Relaxed structures from a DFT study of an O vacancy holding one H in amorphous In-Sn-Zn oxide (In:Sn:Zn = 3:1:2)

They can include metastable forms and reference structures, such as a clean host or a free molecule. Learned potentials proposed many of the starting structures, and made any amorphous part.

A periodic cell (HIn30O84Sn10Zn20, charge -1), relaxed in r2SCAN:
145
Lattice="12.2777 0 0 0 12.2777 0 0 0 12.2777" pbc="T T T"
In 11.842 10.251 0.038
O 10.461 2.634 0.082
Zn 5.679 7.899 0.183
O 4.109 12.205 0.199
O 8.761 4.742 0.263
Zn 2.465 6.038 0.318
O 4.384 6.442 0.369
O 4.385 9.418 0.53
O 7.771 1.418 0.578
O 2.391 4.17 0.555
Zn 5.279 4.788 0.646
O 1.698 10.636 0.739
O 11.134 12.125 0.765
O 4.789 2.99 1.198
O 1.574 7.522 1.2
O 11.923 5.022 1.264
O 9.683 7.051 1.291
Sn 11.778 7.077 1.331
Zn 7.546 11.924 1.331
O 6.905 8.632 1.468
In 8.989 8.951 1.599
O 2.446 1.175 1.726
In 9.094 2.479 1.775
O 11.5 9.098 1.796
In 0.215 1.502 2.091
In 8.414 5.69 2.189
O 6.351 5.063 2.265
Zn 4.235 0.537 2.398
In 2.958 3.424 2.406
O 8.802 10.884 2.37
O 6.044 11.993 2.54
In 5.451 9.822 2.588
Zn 6.002 3.077 2.742
O 9.741 4.185 2.71
Zn 10.585 11.664 2.65
In 1.895 10.629 2.834
O 10.499 1.376 3.006
Zn 2.553 7.397 2.972
O 0.399 11.982 3.081
O 3.268 5.473 3.194
O 0.988 3.062 3.278
Zn 5.223 6.256 3.252
O 11.871 6.739 3.348
In 11.627 4.627 3.394
O 4.446 8.064 3.373
O 3.771 11.166 3.441
O 7.586 2.372 3.487
O 4.343 2.4 3.675
O 9.402 8.42 3.733
O 1.48 8.864 3.822
In 11.524 8.731 4.028
Zn 6.802 0.584 4.179
O 8.002 5.788 4.265
O 6.604 9.671 4.419
O 10.807 10.732 4.469
In 8.639 10.263 4.606
Zn 8.048 3.904 4.855
Zn 0.05 11.802 5.023
O 8.374 12.252 5.111
In 9.914 1.306 5.175
O 9.915 3.343 5.162
Zn 3.258 5.74 5.163
O 0.234 4.601 5.321
In 1.339 2.76 5.399
O 5.2 6.352 5.383
In 8.917 7.174 5.416
In 5.368 8.431 5.478
O 1.66 10.996 5.497
In 3.658 11.784 5.55
O 5.533 0.611 5.677
O 12.042 1.277 5.809
In 4.646 2.61 5.776
O 2.104 7.077 5.822
O 6.339 3.863 5.928
O 2.796 1.402 6.024
Sn 1.864 9.049 5.965
O 3.834 9.695 6.016
O 3.003 4.057 6.057
O 12.112 8.609 6.147
O 9.04 9.082 6.324
O 10.55 6.182 6.435
Zn 0.281 6.584 6.497
Sn 10.996 4.087 6.713
Sn 6.106 5.532 7.053
O 7.649 6.857 7.167
O 9.777 1.008 7.43
O 9.058 4.221 7.51
O 5.437 8.445 7.615
Zn 5.899 0.429 7.672
In 10.572 9.184 7.665
O 4.13 11.787 7.76
In 11.808 0.684 7.915
O 4.779 2.244 7.944
O 2.169 9.249 8.002
In 2.509 4.72 8.054
O 4.366 5.729 8.123
H 1.827 2.859 8.217
O 0.863 5.899 8.226
Sn 4.113 9.84 8.344
Zn 8.89 11.744 8.264
O 1.4 0.032 8.369
In 2.96 1.284 8.368
In 9.418 6.124 8.377
O 11.416 10.897 8.373
O 7.376 0.484 8.809
O 6.816 4.798 8.759
In 9.494 2.745 8.898
O 10.875 7.6 8.963
In 7.011 8.496 9.031
O 8.701 9.904 8.959
In 1.037 10.481 9.341
O 5.783 10.299 9.425
In 5.709 3.214 9.509
O 11.351 1.922 9.587
O 3.231 4.203 10.018
O 9.867 4.703 10.03
Zn 0.505 6.641 9.993
O 8.359 7.079 10.033
O 7.893 2.811 10.202
In 4.365 6.14 10.276
O 3.157 10.287 10.264
O 5.665 7.74 10.515
O 9.456 0.164 10.597
O 5.594 1.394 10.572
O 2.783 1.59 10.725
O 0.26 4.429 10.722
In 7.81 5.074 10.723
O 2.413 6.96 10.772
Zn 10.06 7.854 10.762
Zn 8.755 10.556 10.797
Sn 7.54 0.942 10.853
O 0.547 9.084 10.869
O 0.465 11.874 10.972
O 5.787 4.635 11.1
Sn 1.784 3.322 11.16
In 5.085 10.766 11.306
Sn 11.184 1.012 11.367
O 11.439 6.7 11.576
O 7.138 11.32 11.711
Sn 10.815 4.616 11.847
In 2.489 8.848 11.821
O 9.842 9.446 11.882
Zn 4.616 1.784 12.088
Sn 2.107 0.21 12.151
O 0.671 1.84 12.273

A periodic cell (HIn30O84Sn10Zn20, charge -1), relaxed in HSE06:
145
Lattice="12.2777 0 0 0 12.2777 0 0 0 12.2777" pbc="T T T"
O 0.648 1.851 0.022
In 11.83 10.261 0.036
O 10.437 2.649 0.077
O 8.755 4.799 0.238
Zn 5.662 7.907 0.171
O 4.084 12.216 0.17
Zn 2.508 6.052 0.351
O 4.424 6.406 0.372
O 4.365 9.417 0.508
O 7.819 1.4 0.591
O 2.364 4.178 0.582
Zn 5.334 4.755 0.619
O 1.693 10.65 0.73
O 11.133 12.124 0.766
O 4.775 2.981 1.191
O 11.914 5.047 1.244
O 1.576 7.532 1.2
O 9.694 7.049 1.332
Sn 11.782 7.095 1.314
Zn 7.54 11.904 1.328
O 6.899 8.675 1.441
In 8.983 8.937 1.598
O 2.442 1.164 1.714
In 9.125 2.432 1.815
O 11.508 9.1 1.782
In 0.238 1.485 2.116
In 8.442 5.655 2.195
O 6.367 5.064 2.261
Zn 4.234 0.521 2.371
In 2.97 3.431 2.41
O 8.809 10.863 2.365
O 6.04 11.968 2.541
In 5.463 9.812 2.601
Zn 5.996 3.081 2.732
O 9.784 4.159 2.687
Zn 10.59 11.65 2.655
In 1.907 10.625 2.803
O 10.528 1.356 3.026
Zn 2.532 7.412 2.993
O 0.422 11.968 3.084
O 3.263 5.479 3.203
Zn 5.201 6.253 3.227
O 1.013 3.049 3.275
O 11.904 6.752 3.321
In 11.665 4.647 3.351
O 4.446 8.072 3.366
O 3.759 11.171 3.443
O 7.577 2.365 3.474
O 4.343 2.419 3.676
O 9.415 8.415 3.739
O 1.476 8.899 3.827
In 11.531 8.726 4.019
Zn 6.803 0.579 4.184
O 8.04 5.77 4.255
O 6.615 9.641 4.42
O 10.815 10.716 4.461
In 8.647 10.247 4.601
Zn 8.022 3.891 4.863
Zn 0.063 11.78 5.019
O 8.388 12.234 5.092
In 9.92 1.282 5.209
O 9.862 3.299 5.186
Zn 3.256 5.742 5.179
O 0.209 4.574 5.276
In 1.319 2.757 5.404
O 5.196 6.366 5.392
In 8.926 7.166 5.407
In 5.363 8.435 5.484
In 3.648 11.78 5.55
O 1.664 11 5.555
O 5.516 0.615 5.674
O 12.039 1.251 5.821
In 4.628 2.61 5.774
O 2.089 7.093 5.801
O 6.307 3.869 5.936
O 2.789 1.407 6.021
Sn 1.862 9.056 5.97
O 3.831 9.692 6.005
O 2.984 4.052 6.064
O 12.115 8.615 6.139
O 9.049 9.072 6.313
O 10.551 6.168 6.415
Zn 0.273 6.601 6.532
Sn 10.986 4.074 6.681
Sn 6.099 5.535 7.048
O 7.641 6.842 7.132
O 9.784 1.005 7.454
O 9.084 4.226 7.528
O 5.439 8.476 7.615
In 10.569 9.201 7.648
Zn 5.886 0.428 7.669
O 4.121 11.782 7.757
In 11.807 0.685 7.931
O 4.774 2.248 7.95
O 2.178 9.265 7.998
In 2.519 4.705 8.063
O 4.377 5.704 8.133
H 1.825 2.854 8.221
O 0.893 5.894 8.233
In 2.955 1.294 8.342
Sn 4.106 9.847 8.348
Zn 8.872 11.765 8.294
O 1.395 0.062 8.416
In 9.409 6.131 8.352
O 11.444 10.89 8.352
O 6.84 4.8 8.736
O 7.346 0.48 8.831
In 9.547 2.782 8.919
O 10.838 7.609 8.912
In 6.995 8.506 9.042
O 8.681 9.914 8.965
In 1.044 10.493 9.343
In 5.816 3.179 9.465
O 5.753 10.277 9.452
O 11.355 1.912 9.607
O 3.154 4.249 10.048
O 9.864 4.729 10.037
Zn 0.545 6.53 10.037
O 8.353 7.088 10.001
O 7.932 2.8 10.192
In 4.363 6.114 10.283
O 3.147 10.285 10.253
O 5.677 7.694 10.506
O 9.458 0.166 10.615
O 5.627 1.434 10.595
O 0.228 4.427 10.745
In 7.809 5.107 10.699
Zn 10.076 7.866 10.721
O 2.764 1.627 10.764
O 2.431 6.969 10.799
Zn 8.746 10.558 10.809
Sn 7.553 0.948 10.873
O 0.544 9.126 10.875
O 0.459 11.898 10.984
O 5.799 4.607 11.057
Sn 1.755 3.341 11.195
In 5.067 10.777 11.314
Sn 11.175 1.026 11.39
O 11.433 6.711 11.573
O 7.121 11.335 11.704
In 2.471 8.861 11.808
Sn 10.781 4.631 11.861
O 9.838 9.437 11.881
Zn 4.543 1.813 12.038
Sn 2.084 0.222 12.151

A periodic cell (In30O85Sn10Zn20), relaxed in r2SCAN:
145
Lattice="12.2777 0 0 0 12.2777 0 0 0 12.2777" pbc="T T T"
O 0.559 1.885 0.057
O 2.405 4.134 0.136
Zn 2.649 6.01 0.191
Zn 5.865 7.974 0.18
In 11.882 10.254 0.178
O 10.334 2.621 0.326
O 8.539 4.935 0.281
O 4.247 0.1 0.494
Zn 5.658 4.789 0.505
O 7.724 1.387 0.606
O 4.589 6.433 0.573
O 4.525 9.436 0.594
O 1.68 10.634 1.017
O 4.775 3.174 1.123
O 1.611 7.443 1.105
O 11.215 12.181 1.066
O 11.962 5.002 1.235
Sn 11.804 7.067 1.312
Zn 7.501 11.882 1.362
O 6.978 8.595 1.597
O 2.345 1.185 1.744
In 9.035 8.906 1.684
O 9.758 6.984 1.77
O 11.523 9.051 1.89
In 9.016 2.287 2.001
In 0.201 1.419 2.186
In 2.858 3.397 2.151
O 6.383 5.103 2.441
In 8.425 5.57 2.359
O 8.834 10.868 2.432
Zn 4.22 0.517 2.525
Zn 4.905 6.408 2.622
Zn 5.837 3.073 2.718
In 5.434 9.757 2.683
O 6.068 11.866 2.655
O 9.769 4.054 2.847
Zn 10.591 11.688 2.872
O 3.092 5.433 3.027
Zn 2.331 7.406 2.98
In 1.903 10.683 3.08
In 11.752 4.639 3.249
O 10.409 1.35 3.347
O 0.973 3.078 3.28
O 12.178 6.723 3.347
O 4.251 8.081 3.279
O 7.38 2.313 3.502
O 0.526 12.118 3.463
O 4.2 2.363 3.599
O 3.77 11.207 3.687
O 9.446 8.42 3.964
O 1.479 8.881 4.012
In 11.563 8.683 4.111
Zn 6.698 0.497 4.283
O 6.706 9.483 4.378
In 8.646 10.32 4.603
O 10.843 10.704 4.574
O 8.573 5.478 4.783
Zn 7.458 3.751 4.878
Zn 3.186 5.705 4.957
O 11.927 4.355 5.319
Zn 0.057 11.724 5.321
O 8.227 12.194 5.329
In 1.113 2.636 5.402
In 9.813 1.22 5.521
O 4.847 6.482 5.58
In 8.78 7.43 5.647
O 5.4 0.593 5.737
In 5.635 8.415 5.715
In 4.383 2.546 5.759
In 3.574 11.719 5.805
O 8.921 3.031 5.937
O 5.878 3.982 5.916
O 2.655 4.057 5.944
O 1.647 10.869 5.873
O 11.939 1.238 6.023
Sn 10.064 4.614 6.037
O 1.996 6.888 5.978
O 2.646 1.374 6.13
Sn 1.876 8.902 6.172
O 3.867 9.445 6.22
O 12.109 8.593 6.255
Zn 0.135 6.567 6.461
O 10.446 6.512 6.574
O 9.002 9.44 6.559
O 7.142 7.173 6.828
Sn 5.782 5.644 7.138
O 6.276 9.716 7.44
Zn 5.841 0.382 7.693
O 9.782 0.99 7.656
O 10.749 4.099 7.821
In 10.612 9.146 7.844
Zn 7.959 10.841 7.781
O 4.784 2.134 7.937
In 2.355 4.827 7.87
O 4.089 11.633 7.971
In 11.723 0.558 8.168
O 0.816 6.064 8.315
O 5.044 7.506 8.338
O 2.259 9.078 8.329
Sn 4.374 9.603 8.285
O 7.038 4.827 8.468
O 4.312 4.973 8.482
O 11.633 10.769 8.493
O 1.404 0.174 8.551
In 3.039 1.292 8.69
In 9.656 2.702 8.901
In 7.158 8.226 8.933
O 7.243 12.252 8.873
O 1.961 3.169 9.023
In 11.124 5.69 9.173
O 11.424 7.803 9.203
O 8.772 9.649 9.19
In 5.899 3.221 9.299
O 8.847 6.966 9.506
In 1.204 10.627 9.513
Zn 1.17 7.636 9.588
O 11.463 1.917 9.82
O 7.875 2.614 9.9
O 5.29 9.54 10.025
In 4.664 6.41 10.142
O 9.715 4.494 10.218
O 5.587 1.395 10.543
In 7.817 5.424 10.518
O 2.789 7.129 10.748
Zn 10.031 7.976 10.683
O 9.467 0.158 10.81
Sn 7.533 0.867 10.804
O 12.234 4.527 10.765
O 6.52 7.223 10.799
Zn 8.814 10.581 10.844
O 2.8 1.616 10.923
O 5.765 4.616 10.886
O 2.924 10.93 10.862
Sn 1.363 3.174 10.966
O 0.784 9.089 11.018
O 0.332 11.835 11.179
In 5.054 10.983 11.441
Sn 11.111 1.01 11.582
O 11.053 6.671 11.735
O 7.136 11.287 11.729
Zn 4.57 1.924 12.021
O 9.904 9.457 11.991
Sn 10.563 4.597 12.067
In 2.616 8.976 12.085
Sn 2.197 0.111 12.21

A periodic cell (HIn30O84Sn10Zn20, charge +1), relaxed in r2SCAN:
145
Lattice="12.2777 0 0 0 12.2777 0 0 0 12.2777" pbc="T T T"
O 0.726 1.72 0.022
Zn 2.426 5.955 0.039
O 4.396 6.45 0.136
In 11.876 10.198 0.083
O 4.247 12.067 0.103
O 10.568 2.641 0.191
O 2.522 4.082 0.216
O 8.752 4.615 0.386
O 7.871 1.458 0.517
Zn 5.303 4.79 0.457
Zn 5.688 7.853 0.475
O 4.394 9.368 0.634
O 1.718 10.54 0.837
O 11.126 12.077 0.762
O 4.805 3.025 1.024
O 1.66 7.386 1.146
O 9.674 7.013 1.347
Zn 7.539 11.982 1.302
O 11.852 4.972 1.52
Sn 11.831 7.057 1.478
O 6.968 8.648 1.594
O 2.529 1.114 1.681
In 9.043 8.965 1.654
In 9.074 2.579 1.792
O 11.58 9.065 1.878
In 0.241 1.489 2.118
In 2.932 3.385 2.22
O 6.25 5.094 2.163
In 8.276 5.779 2.229
O 8.811 10.919 2.351
Zn 4.254 0.506 2.505
Zn 5.917 3.065 2.605
O 6.072 11.966 2.564
In 5.492 9.837 2.71
Zn 10.566 11.72 2.701
Zn 2.795 7.387 2.806
O 10.498 1.443 2.985
In 1.85 10.52 2.989
O 9.452 4.244 3.092
O 3.231 5.4 3.145
O 0.415 11.984 3.133
O 7.493 2.354 3.314
O 1.034 3.057 3.269
O 4.569 7.993 3.392
O 4.275 2.346 3.544
O 11.801 6.728 3.477
O 3.757 11.116 3.494
Zn 5.289 6.064 3.587
In 11.483 4.617 3.652
O 9.374 8.481 3.78
O 1.602 8.639 3.916
In 11.501 8.705 4.13
Zn 6.847 0.65 4.222
O 7.616 5.957 4.271
O 10.845 10.695 4.507
Zn 7.84 3.943 4.605
O 6.613 9.659 4.568
In 8.65 10.358 4.643
H 10.919 3.238 4.879
Zn 2.429 5.535 4.884
O 8.501 0.077 5.029
Zn 0.037 11.813 5.095
In 9.94 1.592 5.151
O 0.509 4.812 5.341
In 1.191 2.779 5.41
In 8.666 7.322 5.398
O 1.628 10.848 5.438
O 6.009 3.954 5.547
O 5.459 0.602 5.625
O 4.98 6.404 5.559
In 5.354 8.399 5.571
In 3.579 11.754 5.58
In 4.479 2.573 5.667
O 12.014 1.263 5.937
O 2.666 1.396 6.037
O 8.433 2.754 5.997
Sn 1.87 8.894 6.049
O 2.917 4.043 6.124
O 3.832 9.645 6.13
O 12.138 8.516 6.194
O 2.136 6.867 6.305
O 10.296 6.558 6.42
O 8.878 9.198 6.431
Zn 12.236 6.383 6.486
Sn 6.072 5.408 6.894
O 7.542 6.74 7.192
O 9.807 0.972 7.545
Zn 5.811 0.428 7.633
In 10.556 9.119 7.63
O 4.042 11.818 7.738
O 10.056 4.042 7.802
In 2.492 5.216 7.827
O 4.74 2.229 7.871
O 5.28 8.241 7.879
In 11.776 0.604 8.004
Sn 8.583 2.632 7.968
O 2.146 9.223 8.062
O 7.124 4.191 8.25
In 9.455 6.104 8.26
Zn 8.841 11.73 8.298
O 1.41 0.045 8.389
In 2.906 1.366 8.36
O 4.558 5.352 8.439
O 0.523 5.716 8.372
Sn 4.098 9.879 8.353
O 11.455 10.812 8.371
O 7.432 0.839 8.579
In 7.067 8.621 8.997
O 8.727 9.961 9.041
O 2.185 3.389 9.05
In 11.665 4.043 9.072
O 10.881 7.64 9.073
O 5.853 10.511 9.216
In 5.471 3.431 9.345
In 1.06 10.48 9.361
O 11.86 1.984 9.681
O 8.284 6.945 9.908
O 8.472 2.822 10.038
Zn 0.416 7.126 10.005
O 10.085 5.026 10.244
In 4.627 6.627 10.226
O 3.252 10.188 10.296
O 9.567 0.185 10.517
O 2.51 6.94 10.532
O 5.844 1.82 10.586
In 8.017 4.856 10.692
O 5.835 8.235 10.743
Sn 7.7 1.112 10.806
O 2.92 1.451 10.766
O 5.919 4.873 10.831
Zn 9.961 7.692 10.85
O 0.635 9.005 10.883
Zn 8.864 10.601 10.896
Sn 1.686 3.033 11.018
O 0.249 4.371 10.96
O 0.524 11.775 11.025
In 5.247 10.533 11.269
Sn 11.229 1.015 11.403
O 7.199 11.444 11.595
O 11.517 6.725 11.753
In 2.556 8.828 11.896
O 9.881 9.369 11.909
Zn 4.693 1.626 12.047
Sn 10.824 4.666 12.105
Sn 2.226 0.062 12.196

A periodic cell (HIn30O84Sn10Zn20, charge +1), relaxed in HSE06:
145
Lattice="12.2777 0 0 0 12.2777 0 0 0 12.2777" pbc="T T T"
O 0.708 1.722 0.033
Zn 2.442 5.959 0.066
In 11.873 10.194 0.079
O 4.217 12.081 0.096
O 10.55 2.642 0.178
O 2.505 4.078 0.228
O 4.417 6.423 0.151
O 8.758 4.64 0.371
Zn 5.672 7.885 0.447
O 7.883 1.456 0.527
Zn 5.347 4.78 0.469
O 4.367 9.375 0.58
O 11.13 12.065 0.748
O 1.712 10.548 0.837
O 4.801 3.027 1.034
O 1.648 7.394 1.138
Zn 7.529 11.97 1.302
O 9.662 7.018 1.377
O 11.851 4.985 1.504
Sn 11.821 7.061 1.469
O 6.947 8.723 1.553
O 2.52 1.12 1.672
In 9.024 8.958 1.661
In 9.094 2.543 1.804
O 11.581 9.056 1.863
In 0.258 1.478 2.13
In 2.935 3.388 2.219
O 6.273 5.104 2.185
In 8.315 5.735 2.25
O 8.815 10.907 2.344
Zn 4.242 0.513 2.518
Zn 5.914 3.073 2.62
O 6.064 11.965 2.567
In 5.507 9.85 2.727
Zn 10.572 11.705 2.689
Zn 2.782 7.407 2.799
O 10.518 1.423 2.981
In 1.859 10.522 2.981
O 9.504 4.203 3.053
O 3.221 5.411 3.15
O 0.437 11.982 3.132
O 7.497 2.36 3.316
O 1.046 3.048 3.264
O 4.567 8.017 3.369
O 4.264 2.361 3.546
O 11.805 6.728 3.46
O 3.75 11.123 3.5
In 11.503 4.615 3.627
Zn 5.247 6.083 3.56
O 9.377 8.478 3.788
O 1.601 8.658 3.913
In 11.506 8.697 4.116
Zn 6.855 0.647 4.23
O 7.714 5.912 4.287
O 10.857 10.68 4.481
Zn 7.833 3.923 4.632
O 6.63 9.66 4.566
In 8.671 10.347 4.644
H 10.959 3.209 4.857
Zn 2.407 5.523 4.891
O 8.523 0.065 5.012
In 9.949 1.583 5.147
Zn 0.042 11.8 5.089
O 0.501 4.796 5.323
In 1.165 2.766 5.402
In 8.701 7.308 5.409
O 5.04 6.43 5.539
O 1.633 10.846 5.45
O 5.438 0.618 5.616
O 5.989 3.949 5.566
In 5.367 8.425 5.578
In 3.565 11.755 5.587
In 4.457 2.577 5.667
O 12.003 1.246 5.951
O 2.652 1.403 6.034
O 8.458 2.736 6.007
Sn 1.874 8.897 6.045
O 2.895 4.035 6.132
O 3.822 9.644 6.11
O 12.15 8.521 6.175
O 2.133 6.869 6.308
O 10.316 6.566 6.449
O 8.919 9.191 6.425
Zn 12.252 6.372 6.493
Sn 6.079 5.412 6.888
O 7.563 6.708 7.179
Zn 5.796 0.461 7.618
O 9.803 0.97 7.574
In 10.586 9.109 7.62
O 4.041 11.818 7.73
O 10.045 4.043 7.83
In 2.496 5.19 7.834
O 5.336 8.321 7.818
O 4.711 2.239 7.882
In 11.765 0.592 8.018
Sn 8.589 2.627 7.973
O 2.159 9.242 8.049
O 7.119 4.176 8.222
In 9.457 6.105 8.264
Sn 4.1 9.89 8.348
Zn 8.813 11.738 8.315
O 1.401 0.066 8.406
In 2.891 1.375 8.36
O 4.562 5.366 8.431
O 0.536 5.684 8.378
O 11.475 10.797 8.365
O 7.418 0.861 8.575
In 7.055 8.632 9.021
O 2.182 3.382 9.076
In 11.654 4.036 9.088
O 10.886 7.643 9.068
O 8.698 9.968 9.053
In 5.512 3.413 9.333
O 5.823 10.505 9.259
In 1.076 10.491 9.361
O 11.834 1.977 9.684
O 8.289 6.939 9.898
O 8.436 2.832 10.033
Zn 0.408 7.122 10.016
O 10.088 5.023 10.252
In 4.617 6.574 10.257
O 3.232 10.194 10.274
O 9.554 0.203 10.54
O 5.848 1.824 10.596
O 2.52 6.94 10.555
In 8.027 4.868 10.694
O 5.814 8.177 10.704
Sn 7.698 1.126 10.825
O 2.895 1.458 10.788
O 5.933 4.849 10.822
Zn 9.961 7.704 10.842
O 0.633 9.018 10.878
Zn 8.851 10.613 10.91
Sn 1.675 3.034 11.037
O 0.233 4.352 10.968
O 0.528 11.78 11.03
In 5.212 10.572 11.272
Sn 11.225 1.018 11.411
O 7.179 11.467 11.592
O 11.5 6.723 11.758
In 2.542 8.835 11.874
O 9.871 9.373 11.915
Zn 4.661 1.643 12.032
Sn 10.815 4.661 12.109
Sn 2.205 0.067 12.203
